Relaxed point defects in AsSbI6 (R3)

Each is one defect in a periodic cell, named by the atoms that it adds and removes. Nearby atoms may have rearranged, and its site needn't be the most stable one. Unless it was free, the lattice is the bulk crystal's, which may come from another functional.

I in place of one As atom (As5I37Sb6, charge +2), loosely relaxed in r2SCAN+rVV10:
48
Lattice="3.6491 10.5339 -6.7931 10.9472 2.1068 6.7931 10.9472 -2.1068 -6.7931" pbc="T T T"
I 12.2 8.382 -11.867
I 14.602 8.409 -9.951
I 13.24 2.014 -8.477
I 9.853 4.158 -8.491
I 9.562 8.393 -8.459
I 13.358 6.356 -8.206
I 16.997 8.361 -8.212
I 12.304 4.33 -5.253
I 19.291 8.509 -5.259
I 12.16 -0.016 -5.078
I 15.787 2.139 -5.115
I 8.424 2.161 -5.103
I 4.927 4.233 -5.139
I 19.545 4.257 -5.102
I 8.481 6.207 -5.09
I 15.823 6.218 -5.08
I 4.876 8.401 -5.107
I 12.069 8.458 -5.087
I 8.592 10.564 -5.093
I 15.937 10.612 -5.101
Sb 7.175 0.058 -3.46
Sb 14.738 0.076 -3.458
Sb 3.638 6.167 -3.486
Sb 10.937 6.299 -3.503
Sb 18.27 6.352 -3.491
As 21.847 4.209 -3.282
As 10.978 10.464 -3.293
As 7.344 4.219 -3.24
As 14.624 4.291 -3.209
As 18.186 10.555 -3.22
I 2.498 -0.049 -1.715
I 17.227 -0.028 -1.741
I 6.054 2.218 -1.706
I 13.43 2.284 -1.673
I 20.66 2.273 -1.703
I 9.589 4.127 -1.684
I 16.901 4.235 -1.657
I 13.49 6.261 -1.687
I 9.788 8.562 -1.694
I 17.022 8.616 -1.66
I 13.266 10.477 -1.718
I 6.172 6.175 -1.63
I 9.769 -0.023 -1.371
I 8.565 1.869 1.454
I 12.045 4.301 1.633
I 15.816 2.042 1.66
I 12.165 8.318 1.666
Sb 10.935 2.132 3.261

I in place of one As atom (As5I37Sb6, charge -2), loosely relaxed in r2SCAN+rVV10:
48
Lattice="3.6491 10.5339 -6.7931 10.9472 2.1068 6.7931 10.9472 -2.1068 -6.7931" pbc="T T T"
I 13.278 2.08 -8.598
I 16.865 8.523 -8.569
I 9.928 4.203 -8.547
I 13.587 6.377 -8.448
I 9.413 8.41 -8.272
I 12.752 0.241 -5.464
I 19.597 4.322 -5.206
I 5.15 8.262 -5.198
I 10.363 -1.327 -5.125
I 5.065 4.09 -5.063
I 12.309 4.241 -5.071
I 8.557 6.048 -5.108
I 15.794 6.253 -5.081
I 19.253 8.499 -5.117
I 15.803 10.558 -5.062
I 8.482 2.041 -4.963
I 15.905 2.284 -5.043
I 12.116 8.459 -4.992
I 8.689 10.483 -4.962
I 22.475 10.011 -4.728
As 7.258 4.151 -3.438
As 22.001 4.342 -3.39
Sb 18.219 6.334 -3.441
Sb 3.796 6.597 -3.397
As 14.7 4.078 -3.339
Sb 11.023 6.197 -3.294
As 18.124 10.632 -3.314
Sb 14.67 -0.155 -3.214
As 11.001 10.468 -3.165
Sb 7.296 -0.048 -3.064
I 13.396 2.212 -1.698
I 20.684 2.346 -1.741
I 16.934 4.092 -1.652
I 6.251 6.241 -1.7
I 17.004 8.441 -1.675
I 2.45 -0.094 -1.606
I 6.054 2.237 -1.571
I 9.674 4.122 -1.63
I 13.474 6.2 -1.59
I 9.79 8.548 -1.597
I 17.213 -0.136 -1.52
I 13.309 10.532 -1.547
I 9.533 -0.061 -1.399
I 12.227 8.317 1.628
I 12.097 4.253 1.675
I 15.613 2.009 1.827
I 8.425 2.08 1.792
Sb 10.858 2.206 3.387

I in place of one As atom (As5I37Sb6, charge -4), loosely relaxed in r2SCAN+rVV10:
48
Lattice="3.6491 10.5339 -6.7931 10.9472 2.1068 6.7931 10.9472 -2.1068 -6.7931" pbc="T T T"
I 11.902 8.014 -10.897
I 13.262 2.108 -8.569
I 10.006 4.513 -8.617
I 16.996 8.447 -8.341
I 13.752 6.16 -8.165
I 9.291 8.493 -8.123
I 11.871 8.198 -5.364
I 19.608 4.553 -5.266
I 8.517 5.974 -5.092
I 8.525 10.559 -5.058
I 15.961 10.872 -5.139
I 12.235 -0.064 -4.976
I 15.81 2.251 -5.024
I 12.28 4.018 -4.989
I 5.073 4.063 -5.012
I 15.82 6.304 -4.997
I 5.171 8.448 -5.003
I 19.314 8.59 -5.036
I 8.531 1.902 -4.875
As 22.098 4.464 -3.522
Sb 10.957 6.145 -3.446
Sb 18.286 6.459 -3.364
Sb 3.794 6.596 -3.436
As 18.166 10.753 -3.358
Sb 14.444 -0.176 -3.276
As 14.676 4.074 -3.251
As 10.94 10.437 -3.33
As 7.217 4.079 -3.188
Sb 7.486 -0.143 -2.905
I 13.499 9.822 -2.371
I 20.667 2.852 -1.924
I 6.311 6.244 -1.677
I 9.781 8.449 -1.722
I 2.53 0.067 -1.637
I 16.952 4.139 -1.618
I 13.432 6.143 -1.585
I 16.97 8.573 -1.634
I 17.288 -0.365 -1.549
I 13.49 2.253 -1.526
I 9.634 4.124 -1.538
I 5.995 2.36 -1.407
I 9.772 0.001 -1.254
I 20.712 -0.008 -0.181
I 12.445 8.695 1.461
I 12.031 4.396 1.765
I 15.858 2.036 1.859
I 8.4 2.136 1.944
Sb 10.699 2.186 3.922

I in place of one As atom (As5I37Sb6, charge +1, atomic moments summing to 0.7 μB), loosely relaxed in r2SCAN+rVV10:
48
Lattice="3.6491 10.5339 -6.7931 10.9472 2.1068 6.7931 10.9472 -2.1068 -6.7931" pbc="T T T"
I 12.262 8.42 -11.834
I 14.656 8.4 -10.051
I 13.234 2.072 -8.46
I 9.843 4.157 -8.498
I 13.403 6.377 -8.389
I 9.551 8.381 -8.44
I 16.986 8.389 -8.299
I 4.915 8.083 -5.503
I 12.294 4.315 -5.182
I 19.36 8.5 -5.206
I 12.176 -0.055 -5.119
I 15.766 2.159 -5.123
I 19.553 4.235 -5.129
I 8.508 6.173 -5.109
I 15.81 6.215 -5.127
I 12.041 8.507 -5.101
I 8.573 10.577 -5.081
I 15.871 10.605 -5.115
I 8.482 2.134 -5.027
Sb 3.717 6.186 -3.672
Sb 14.713 0.081 -3.454
Sb 10.947 6.328 -3.488
Sb 18.267 6.334 -3.524
Sb 7.292 0.073 -3.28
As 21.895 4.212 -3.252
As 18.233 10.583 -3.297
As 7.358 4.211 -3.236
As 14.609 4.286 -3.221
As 10.953 10.516 -3.24
I 2.533 -0.086 -1.688
I 13.401 2.299 -1.679
I 16.917 4.192 -1.68
I 6.165 6.227 -1.715
I 13.513 6.269 -1.68
I 17.068 8.51 -1.749
I 9.755 8.558 -1.671
I 13.22 10.481 -1.667
I 17.146 -0.055 -1.64
I 6.048 2.26 -1.648
I 20.69 2.277 -1.646
I 9.582 4.202 -1.633
I 9.507 0.226 -1.305
I 12.151 8.267 1.623
I 15.813 1.986 1.709
I 12.07 4.267 1.683
I 15.898 6.167 1.668
I 8.436 2.099 1.76
Sb 10.925 2.135 3.327

I in place of one As atom (As5I37Sb6, charge -1, atomic moments summing to 0.7 μB), relaxed in r2SCAN+rVV10:
48
Lattice="3.6491 10.5339 -6.7931 10.9472 2.1068 6.7931 10.9472 -2.1068 -6.7931" pbc="T T T"
I 13.326 2.105 -8.607
I 9.901 4.183 -8.514
I 16.88 8.519 -8.509
I 13.613 6.337 -8.437
I 9.439 8.382 -8.284
I 12.825 0.344 -5.494
I 19.624 4.315 -5.178
I 4.959 8.315 -5.182
I 10.502 -1.301 -5.122
I 5.046 4.085 -5.09
I 12.295 4.243 -5.077
I 8.487 6.092 -5.094
I 15.804 6.267 -5.081
I 19.27 8.488 -5.098
I 15.818 10.564 -5.079
I 8.447 2.003 -5.015
I 15.918 2.301 -5.034
I 12.111 8.469 -5.007
I 8.672 10.484 -4.959
I 22.583 10.033 -4.801
As 7.266 4.176 -3.445
As 21.914 4.319 -3.411
Sb 18.191 6.371 -3.385
Sb 3.715 6.484 -3.363
As 14.7 4.08 -3.35
Sb 11.026 6.204 -3.286
As 18.155 10.628 -3.345
As 11.003 10.44 -3.196
Sb 14.713 -0.156 -3.148
Sb 7.298 -0.031 -3.037
I 20.675 2.362 -1.759
I 13.413 2.225 -1.681
I 6.215 6.189 -1.682
I 2.472 -0.102 -1.613
I 6.048 2.209 -1.569
I 9.639 4.133 -1.628
I 16.903 4.127 -1.625
I 13.443 6.223 -1.587
I 9.799 8.536 -1.585
I 16.984 8.451 -1.648
I 13.321 10.503 -1.589
I 17.211 -0.139 -1.498
I 9.595 -0.08 -1.448
I 12.23 8.332 1.628
I 12.08 4.262 1.664
I 15.619 1.99 1.797
I 8.432 2.054 1.788
Sb 10.878 2.179 3.374

I in place of one As atom (As5I37Sb6, charge -3, atomic moments summing to 0.7 μB), relaxed in r2SCAN+rVV10:
48
Lattice="3.6491 10.5339 -6.7931 10.9472 2.1068 6.7931 10.9472 -2.1068 -6.7931" pbc="T T T"
I 11.878 7.874 -10.972
I 10.066 4.494 -8.67
I 13.23 2.065 -8.551
I 16.985 8.49 -8.3
I 13.733 6.18 -8.168
I 9.391 8.442 -8.17
I 19.617 4.541 -5.297
I 11.955 8.274 -5.286
I 8.535 6.008 -5.105
I 5.018 8.481 -5.053
I 12.311 -0.043 -4.968
I 15.848 2.272 -5.024
I 5.084 4.058 -5.022
I 12.273 4.051 -5
I 15.808 6.307 -4.97
I 19.259 8.579 -5.03
I 8.577 10.534 -5.008
I 15.831 10.791 -5.044
I 8.546 1.915 -4.946
As 22.084 4.482 -3.482
Sb 11.007 6.149 -3.426
Sb 18.274 6.427 -3.376
Sb 3.794 6.589 -3.412
As 7.245 4.119 -3.268
As 14.7 4.069 -3.26
As 10.904 10.426 -3.259
Sb 14.476 -0.14 -3.233
As 18.236 10.705 -3.211
Sb 7.522 -0.093 -3.026
I 13.433 9.995 -2.053
I 20.548 2.822 -2.011
I 6.32 6.224 -1.701
I 9.765 8.484 -1.689
I 2.48 -0.005 -1.568
I 13.456 2.236 -1.554
I 9.663 4.137 -1.573
I 16.923 4.115 -1.607
I 13.429 6.137 -1.558
I 17.013 8.515 -1.578
I 17.307 -0.298 -1.544
I 6.057 2.295 -1.482
I 9.779 -0.027 -1.377
I 20.6 0.486 0.044
I 12.438 8.567 1.464
I 8.448 2.098 1.821
I 12.041 4.273 1.773
I 15.788 1.979 1.869
Sb 10.782 2.12 3.571

Sb in place of one I atom (As6I35Sb7, charge +2), loosely relaxed in r2SCAN+rVV10:
48
Lattice="3.6491 10.5339 -6.7931 10.9472 2.1068 6.7931 10.9472 -2.1068 -6.7931" pbc="T T T"
As 14.739 8.403 -10.723
I 13.322 2.03 -8.473
I 9.942 4.186 -8.476
I 9.617 8.354 -8.475
I 13.515 6.544 -8.294
Sb 15.533 8.481 -8.107
I 22.832 10.58 -5.537
I 12.144 -0.104 -5.247
I 19.305 8.494 -5.155
I 15.729 2.042 -5.07
I 8.458 2.159 -5.094
I 4.978 4.239 -5.081
I 19.621 4.28 -5.094
I 8.546 6.202 -5.097
I 8.668 10.558 -5.127
I 12.28 4.244 -5.036
I 15.849 6.171 -5.05
I 5.131 8.504 -5.007
I 12.11 8.499 -5.048
I 15.909 10.57 -5.045
Sb 7.241 -0.133 -3.694
Sb 14.794 -0.021 -3.454
Sb 10.903 6.295 -3.465
Sb 3.701 6.118 -3.407
Sb 18.31 6.356 -3.448
As 21.877 4.248 -3.301
As 11.022 10.469 -3.253
As 18.222 10.52 -3.159
As 7.376 4.076 -3.126
As 14.597 4.288 -3.069
I 17.091 -0.027 -1.726
I 6.184 2.15 -1.652
I 20.717 2.334 -1.682
I 2.565 -0.08 -1.628
I 10.055 0.018 -1.563
I 13.472 2.247 -1.588
I 9.646 4.1 -1.616
I 16.938 4.2 -1.589
I 13.528 6.251 -1.595
I 9.751 8.593 -1.642
I 17.054 8.584 -1.618
I 13.266 10.489 -1.649
I 6.195 6.111 -1.523
I 8.517 2.01 1.712
I 15.738 2.109 1.729
I 12.076 4.287 1.664
I 12.25 8.377 1.687
Sb 10.94 2.165 3.331

Sb in place of one I atom (As6I35Sb7, charge +4), loosely relaxed in r2SCAN+rVV10:
48
Lattice="3.6491 10.5339 -6.7931 10.9472 2.1068 6.7931 10.9472 -2.1068 -6.7931" pbc="T T T"
Sb 14.557 8.436 -13.461
As 14.625 8.41 -9.512
I 13.313 2.111 -8.487
I 9.916 4.157 -8.444
I 9.599 8.425 -8.415
I 13.421 6.481 -8.25
I 16.929 8.378 -8.241
I 8.484 2.18 -5.092
I 15.806 2.196 -5.088
I 4.965 4.257 -5.097
I 12.308 4.291 -5.072
I 19.591 4.35 -5.093
I 8.556 6.192 -5.103
I 8.678 10.481 -5.108
I 15.936 10.591 -5.123
I 15.812 6.26 -5.014
I 5.085 8.54 -4.978
I 12.164 8.566 -4.966
I 19.376 8.586 -4.994
I 23.034 10.356 -5.018
As 10.731 10.39 -3.488
Sb 7.202 0.117 -3.421
Sb 14.657 0.275 -3.358
As 21.916 4.438 -3.37
Sb 3.769 6.18 -3.367
Sb 10.946 6.248 -3.402
As 7.408 4.21 -3.309
Sb 18.236 6.328 -3.328
As 14.658 4.377 -3.221
As 18.319 10.445 -3.234
I 16.869 0.027 -1.693
I 6.123 2.25 -1.689
I 9.76 8.622 -1.651
I 2.515 0.111 -1.59
I 20.596 2.187 -1.643
I 13.434 2.259 -1.638
I 9.612 4.176 -1.642
I 16.928 4.233 -1.591
I 6.202 6.191 -1.635
I 13.521 6.264 -1.618
I 17.09 8.602 -1.6
I 9.88 -0.035 -1.521
I 13.49 10.587 -1.442
I 12.102 4.315 1.528
I 8.515 2.067 1.586
I 12.128 8.337 1.729
I 15.78 2.109 1.77
Sb 10.976 2.215 3.036

Sb in place of one I atom (As6I35Sb7, charge -2), loosely relaxed in r2SCAN+rVV10:
48
Lattice="3.6491 10.5339 -6.7931 10.9472 2.1068 6.7931 10.9472 -2.1068 -6.7931" pbc="T T T"
I 12.267 8.499 -11.936
As 14.838 8.755 -10.404
I 9.624 8.322 -8.465
I 16.892 8.453 -8.496
I 13.184 1.971 -8.415
I 9.795 4.083 -8.427
I 13.372 6.236 -8.374
Sb 12.078 -0.094 -5.341
I 15.658 2.21 -5.161
I 12.104 8.387 -5.159
I 5.036 4.165 -5.077
I 19.539 4.241 -5.135
I 8.512 6.189 -5.092
I 15.799 6.227 -5.144
I 4.812 8.37 -5.096
I 19.373 8.463 -5.117
I 8.711 10.534 -5.071
I 15.9 10.573 -5.1
I 8.505 2.141 -5.041
I 12.205 4.149 -5.003
Sb 14.311 -0.021 -3.694
Sb 10.974 6.325 -3.453
Sb 18.205 6.303 -3.502
Sb 7.394 -0.02 -3.404
Sb 3.586 6.431 -3.335
As 14.553 4.136 -3.223
As 7.243 4.208 -3.249
As 21.9 4.199 -3.22
As 10.871 10.608 -3.151
As 18.271 10.568 -3.226
I 20.601 2.235 -1.7
I 16.891 4.116 -1.676
I 6.206 6.26 -1.662
I 17.08 8.536 -1.657
I 9.768 -0.07 -1.613
I 17.199 -0.121 -1.601
I 6.102 2.257 -1.606
I 13.396 2.28 -1.606
I 9.584 4.205 -1.602
I 13.508 6.258 -1.644
I 9.752 8.577 -1.621
I 13.327 10.461 -1.622
I 2.551 -0.142 -1.533
I 8.52 2.014 1.732
I 15.781 1.989 1.723
I 12.099 4.262 1.733
I 12.121 8.326 1.73
Sb 10.928 2.07 3.378

Sb in place of one I atom (As6I35Sb7, charge +3, atomic moments summing to 0.5 μB), loosely relaxed in r2SCAN+rVV10:
48
Lattice="3.6491 10.5339 -6.7931 10.9472 2.1068 6.7931 10.9472 -2.1068 -6.7931" pbc="T T T"
As 14.656 8.413 -9.583
I 13.31 2.099 -8.465
I 9.913 4.179 -8.442
I 9.577 8.416 -8.402
I 16.954 8.398 -8.258
I 13.453 6.502 -8.25
Sb 11.107 -1.86 -6.457
I 8.471 2.166 -5.087
I 15.832 2.204 -5.105
I 4.949 4.237 -5.088
I 12.315 4.278 -5.082
I 8.533 6.186 -5.101
I 12.097 8.546 -5.05
I 8.633 10.592 -5.145
I 15.911 10.596 -5.088
I 19.579 4.32 -5.041
I 15.836 6.26 -5.038
I 5.048 8.485 -5.02
I 19.373 8.606 -5.001
I 23.1 10.415 -5.045
Sb 14.744 0.135 -3.487
Sb 7.207 0.094 -3.418
Sb 3.717 6.177 -3.402
Sb 10.959 6.285 -3.435
Sb 18.223 6.337 -3.351
As 10.91 10.414 -3.354
As 7.405 4.209 -3.275
As 21.919 4.37 -3.319
As 14.624 4.316 -3.197
As 18.276 10.455 -3.222
I 16.918 -0.022 -1.736
I 6.151 2.237 -1.653
I 9.737 8.59 -1.675
I 9.919 -0.016 -1.583
I 2.533 0.119 -1.599
I 20.649 2.245 -1.59
I 13.48 2.272 -1.647
I 9.623 4.174 -1.644
I 16.922 4.237 -1.591
I 6.194 6.194 -1.646
I 13.508 6.274 -1.638
I 17.033 8.623 -1.612
I 13.181 10.576 -1.645
I 8.499 2.025 1.636
I 12.054 4.309 1.612
I 12.128 8.316 1.724
I 15.783 2.096 1.76
Sb 10.923 2.152 3.17

Sb in place of one I atom (As6I35Sb7, charge +1, atomic moments summing to 0.6 μB), loosely relaxed in r2SCAN+rVV10:
48
Lattice="3.6491 10.5339 -6.7931 10.9472 2.1068 6.7931 10.9472 -2.1068 -6.7931" pbc="T T T"
As 14.761 8.26 -10.439
I 9.884 4.153 -8.472
I 13.525 6.488 -8.51
I 13.277 2.056 -8.447
I 9.615 8.343 -8.435
Sb 16.332 8.771 -8.297
I 22.906 10.573 -5.47
I 12.14 -0.133 -5.278
I 8.469 2.133 -5.081
I 15.695 2.128 -5.074
I 4.997 4.202 -5.074
I 12.28 4.294 -5.082
I 19.601 4.256 -5.114
I 8.535 6.178 -5.084
I 15.839 6.215 -5.117
I 4.978 8.417 -5.106
I 12.031 8.531 -5.063
I 19.341 8.498 -5.134
I 8.499 10.538 -4.997
I 15.918 10.558 -4.998
Sb 7.309 -0.151 -3.647
Sb 10.92 6.298 -3.451
Sb 18.303 6.325 -3.488
Sb 14.51 0.028 -3.407
Sb 3.671 6.203 -3.405
As 21.904 4.24 -3.278
As 7.316 4.095 -3.161
As 14.644 4.3 -3.2
As 10.876 10.504 -3.229
As 18.216 10.501 -3.118
I 16.959 -0.054 -1.685
I 20.692 2.305 -1.678
I 16.944 4.189 -1.655
I 2.537 -0.103 -1.602
I 10.407 -0.129 -1.557
I 6.159 2.166 -1.634
I 13.477 2.336 -1.601
I 9.64 4.106 -1.632
I 6.193 6.146 -1.574
I 13.542 6.285 -1.645
I 9.71 8.584 -1.612
I 17.044 8.559 -1.616
I 13.182 10.521 -1.634
I 8.479 2.002 1.707
I 12.088 4.269 1.696
I 12.209 8.343 1.69
I 15.806 2.101 1.776
Sb 10.891 2.143 3.355

Sb in place of one I atom (As6I35Sb7, charge -1, atomic moments summing to 0.4 μB), loosely relaxed in r2SCAN+rVV10:
48
Lattice="3.6491 10.5339 -6.7931 10.9472 2.1068 6.7931 10.9472 -2.1068 -6.7931" pbc="T T T"
I 12.277 8.464 -11.917
As 14.756 8.596 -10.26
I 16.903 8.385 -8.466
I 13.208 2.001 -8.436
I 9.804 4.097 -8.437
I 9.622 8.354 -8.446
I 13.346 6.223 -8.332
Sb 12.092 -0.154 -5.218
I 12.079 8.416 -5.168
I 8.462 2.146 -5.103
I 15.662 2.175 -5.15
I 5.006 4.224 -5.086
I 19.532 4.248 -5.111
I 8.488 6.217 -5.088
I 15.788 6.215 -5.122
I 4.805 8.495 -5.095
I 19.37 8.475 -5.08
I 8.616 10.575 -5.065
I 15.915 10.567 -5.104
I 12.208 4.172 -5.04
Sb 14.449 -0.027 -3.559
Sb 7.36 -0.003 -3.457
Sb 10.955 6.332 -3.463
Sb 18.197 6.289 -3.459
As 7.24 4.233 -3.258
Sb 3.559 6.432 -3.329
As 14.551 4.16 -3.249
As 21.882 4.206 -3.239
As 18.284 10.522 -3.229
As 10.921 10.596 -3.135
I 9.895 -0.029 -1.734
I 20.637 2.244 -1.694
I 13.349 2.26 -1.661
I 16.875 4.115 -1.675
I 6.189 6.238 -1.651
I 13.5 6.235 -1.658
I 13.327 10.414 -1.666
I 2.56 -0.098 -1.616
I 17.263 -0.13 -1.559
I 6.115 2.241 -1.645
I 9.575 4.212 -1.62
I 9.761 8.57 -1.618
I 17.074 8.563 -1.63
I 8.511 1.998 1.709
I 15.803 1.988 1.705
I 12.084 4.266 1.704
I 12.125 8.331 1.713
Sb 10.941 2.079 3.336

As in place of one I atom (As7I35Sb6, charge +2), loosely relaxed in r2SCAN+rVV10:
48
Lattice="3.6491 10.5339 -6.7931 10.9472 2.1068 6.7931 10.9472 -2.1068 -6.7931" pbc="T T T"
As 14.624 8.227 -11.838
As 14.965 8.388 -9.349
I 9.925 4.184 -8.47
I 13.333 6.563 -8.469
I 13.331 2.065 -8.439
I 9.577 8.39 -8.382
I 12.118 0.072 -5.235
I 22.784 10.568 -5.232
I 12.315 4.284 -5.055
I 19.664 4.31 -5.099
I 8.589 6.145 -5.056
I 19.312 8.518 -5.094
I 8.773 10.628 -5.134
I 15.73 2.032 -5.014
I 8.403 2.168 -5.044
I 5.014 4.218 -5.013
I 15.837 6.181 -5.038
I 12.153 8.496 -5.004
I 15.903 10.529 -5.019
I 5.69 8.51 -4.38
Sb 7.13 0.025 -3.396
Sb 10.956 6.281 -3.398
Sb 18.295 6.363 -3.417
Sb 14.847 -0.009 -3.333
As 21.888 4.255 -3.317
Sb 3.754 6.13 -3.312
As 11.058 10.463 -3.276
As 18.177 10.514 -3.15
As 7.403 4.12 -3.132
As 14.637 4.306 -3.078
I 9.903 -0.061 -1.705
I 17.161 -0.011 -1.661
I 20.708 2.336 -1.702
I 9.761 8.606 -1.655
I 6.144 2.227 -1.559
I 13.477 2.214 -1.598
I 9.679 4.096 -1.591
I 16.94 4.197 -1.567
I 13.557 6.239 -1.554
I 17.075 8.537 -1.564
I 13.283 10.53 -1.594
I 2.496 -0.145 -1.511
I 6.205 6.031 -1.387
I 8.574 1.981 1.702
I 12.121 4.286 1.704
I 12.333 8.363 1.693
I 15.672 2.086 1.809
Sb 10.978 2.134 3.354

As in place of one I atom (As7I35Sb6, charge +4), loosely relaxed in r2SCAN+rVV10:
48
Lattice="3.6491 10.5339 -6.7931 10.9472 2.1068 6.7931 10.9472 -2.1068 -6.7931" pbc="T T T"
I 12.589 8.743 -11.982
As 15.188 7.957 -9.818
I 13.303 2.043 -8.545
I 9.916 4.179 -8.509
I 13.552 6.473 -8.43
I 9.564 8.461 -8.441
I 17.174 8.155 -8.173
I 5.002 4.232 -5.188
I 12.366 4.268 -5.152
I 8.792 2.113 -5.14
I 15.809 2.084 -5.124
I 19.596 4.304 -5.124
I 15.845 6.153 -5.084
I 12.17 8.515 -5.088
I 19.365 8.542 -5.095
I 8.657 10.502 -5.129
I 15.844 10.478 -5.054
I 8.504 6.171 -5.034
I 5.119 8.517 -4.948
As 10.38 0.189 -4.314
Sb 14.797 0.037 -3.49
Sb 3.595 6.051 -3.545
As 21.85 4.22 -3.382
Sb 11.08 6.296 -3.434
Sb 18.315 6.324 -3.43
As 11.021 10.427 -3.379
Sb 6.747 0.078 -3.304
As 17.969 10.477 -3.268
As 14.665 4.258 -3.24
As 7.449 4.421 -3.123
I 9.78 0.201 -1.777
I 2.417 -0.079 -1.657
I 17.001 -0.054 -1.742
I 13.455 2.197 -1.678
I 20.731 2.323 -1.743
I 16.967 4.173 -1.66
I 13.556 6.217 -1.671
I 9.878 8.526 -1.679
I 5.929 2.209 -1.632
I 9.654 4.239 -1.582
I 6.248 6.168 -1.576
I 17.016 8.6 -1.607
I 13.19 10.633 -1.636
I 8.489 1.959 1.597
I 15.61 2.116 1.648
I 12.057 4.309 1.602
I 12.236 8.373 1.588
Sb 10.895 2.174 3.291

As in place of one I atom (As7I35Sb6, charge -2), loosely relaxed in r2SCAN+rVV10:
48
Lattice="3.6491 10.5339 -6.7931 10.9472 2.1068 6.7931 10.9472 -2.1068 -6.7931" pbc="T T T"
I 12.33 8.551 -11.935
As 14.921 8.861 -10.431
I 9.633 8.334 -8.461
I 16.923 8.453 -8.451
I 13.198 2.004 -8.381
I 9.801 4.093 -8.415
I 13.388 6.298 -8.41
I 15.617 2.215 -5.162
I 12.098 8.409 -5.155
As 12.145 -0.124 -5.123
I 5.041 4.171 -5.07
I 19.538 4.24 -5.109
I 8.512 6.21 -5.079
I 15.802 6.234 -5.137
I 4.825 8.382 -5.127
I 19.395 8.481 -5.089
I 8.682 10.56 -5.072
I 15.899 10.578 -5.103
I 8.526 2.163 -5.028
I 12.214 4.189 -5.011
Sb 14.266 -0.025 -3.66
Sb 18.204 6.289 -3.475
Sb 7.432 0.004 -3.398
Sb 10.968 6.353 -3.433
Sb 3.591 6.472 -3.349
As 18.309 10.55 -3.25
As 14.543 4.148 -3.237
As 7.236 4.23 -3.237
As 21.927 4.198 -3.183
As 10.87 10.638 -3.155
I 16.895 4.118 -1.676
I 6.203 6.274 -1.653
I 17.087 8.55 -1.651
I 2.574 -0.116 -1.595
I 17.176 -0.101 -1.601
I 9.761 -0.03 -1.584
I 20.691 2.239 -1.624
I 6.1 2.272 -1.61
I 13.38 2.295 -1.611
I 9.583 4.231 -1.59
I 13.513 6.27 -1.639
I 9.749 8.596 -1.612
I 13.304 10.475 -1.625
I 15.802 1.982 1.712
I 12.106 4.275 1.739
I 12.123 8.335 1.733
I 8.505 2.049 1.752
Sb 10.946 2.08 3.378

As in place of one I atom (As7I35Sb6, charge +1, atomic moments summing to 0.6 μB), loosely relaxed in r2SCAN+rVV10:
48
Lattice="3.6491 10.5339 -6.7931 10.9472 2.1068 6.7931 10.9472 -2.1068 -6.7931" pbc="T T T"
As 14.859 8.467 -11.835
As 15.343 8.471 -9.416
I 13.333 2.059 -8.476
I 9.905 4.115 -8.426
I 13.403 6.341 -8.388
I 9.595 8.337 -8.352
I 12.186 0.473 -5.354
I 19.619 4.28 -5.076
I 8.589 6.101 -5.069
I 22.953 10.508 -5.14
I 8.669 10.676 -5.139
I 8.426 2.114 -5.009
I 15.741 2.089 -4.956
I 5.032 4.213 -5.007
I 12.341 4.314 -5.024
I 15.842 6.193 -5.021
I 12.093 8.517 -5.022
I 19.348 8.499 -5.043
I 15.936 10.516 -5.016
I 5.601 8.413 -4.604
Sb 14.558 0.002 -3.38
Sb 10.958 6.293 -3.37
Sb 18.28 6.335 -3.372
Sb 7.254 -0.04 -3.339
As 21.882 4.241 -3.315
Sb 3.657 6.272 -3.25
As 10.93 10.506 -3.272
As 7.315 4.133 -3.2
As 14.652 4.273 -3.11
As 18.214 10.494 -3.14
I 10.113 -0.129 -1.727
I 16.987 -0.072 -1.663
I 20.698 2.269 -1.691
I 9.646 8.597 -1.697
I 6.147 2.195 -1.574
I 13.46 2.233 -1.57
I 9.664 4.129 -1.606
I 16.951 4.172 -1.565
I 13.554 6.247 -1.553
I 17.056 8.539 -1.558
I 13.192 10.528 -1.598
I 2.5 -0.126 -1.542
I 6.162 6.06 -1.442
I 8.53 1.992 1.711
I 12.109 4.251 1.713
I 12.235 8.34 1.716
I 15.787 2.034 1.85
Sb 10.947 2.105 3.363

As in place of one I atom (As7I35Sb6, charge +3, atomic moments summing to 0.7 μB), loosely relaxed in r2SCAN+rVV10:
48
Lattice="3.6491 10.5339 -6.7931 10.9472 2.1068 6.7931 10.9472 -2.1068 -6.7931" pbc="T T T"
I 12.481 8.595 -11.884
As 15.147 7.815 -9.797
I 13.314 2.071 -8.538
I 9.871 4.165 -8.497
I 9.55 8.461 -8.438
I 13.306 6.319 -8.296
I 17.159 8.357 -8.228
I 15.855 2.157 -5.171
I 4.991 4.305 -5.162
I 8.676 10.546 -5.176
I 8.466 2.162 -5.081
I 12.289 4.203 -5.089
I 19.589 4.297 -5.117
I 8.515 6.208 -5.102
I 15.816 6.204 -5.099
I 12.176 8.503 -5.096
I 5.08 8.619 -5.11
I 19.393 8.568 -5.109
I 15.894 10.555 -5.076
As 10.673 -0.468 -3.997
Sb 14.87 0.094 -3.545
Sb 3.58 6.153 -3.454
Sb 18.284 6.348 -3.457
Sb 6.93 0.204 -3.39
As 21.829 4.237 -3.352
Sb 10.986 6.25 -3.427
As 11.065 10.391 -3.416
As 7.383 4.348 -3.301
As 14.641 4.29 -3.226
As 18.129 10.516 -3.229
I 17.046 0.008 -1.785
I 2.487 -0.027 -1.675
I 13.5 2.213 -1.676
I 6.003 2.287 -1.674
I 20.758 2.313 -1.682
I 16.951 4.239 -1.663
I 6.206 6.231 -1.666
I 13.522 6.224 -1.667
I 9.835 8.552 -1.709
I 13.208 10.59 -1.661
I 9.791 0.084 -1.622
I 9.606 4.222 -1.643
I 17.035 8.623 -1.636
I 8.534 1.958 1.578
I 15.708 2.13 1.644
I 12.056 4.308 1.611
I 12.195 8.359 1.621
Sb 10.95 2.165 3.285
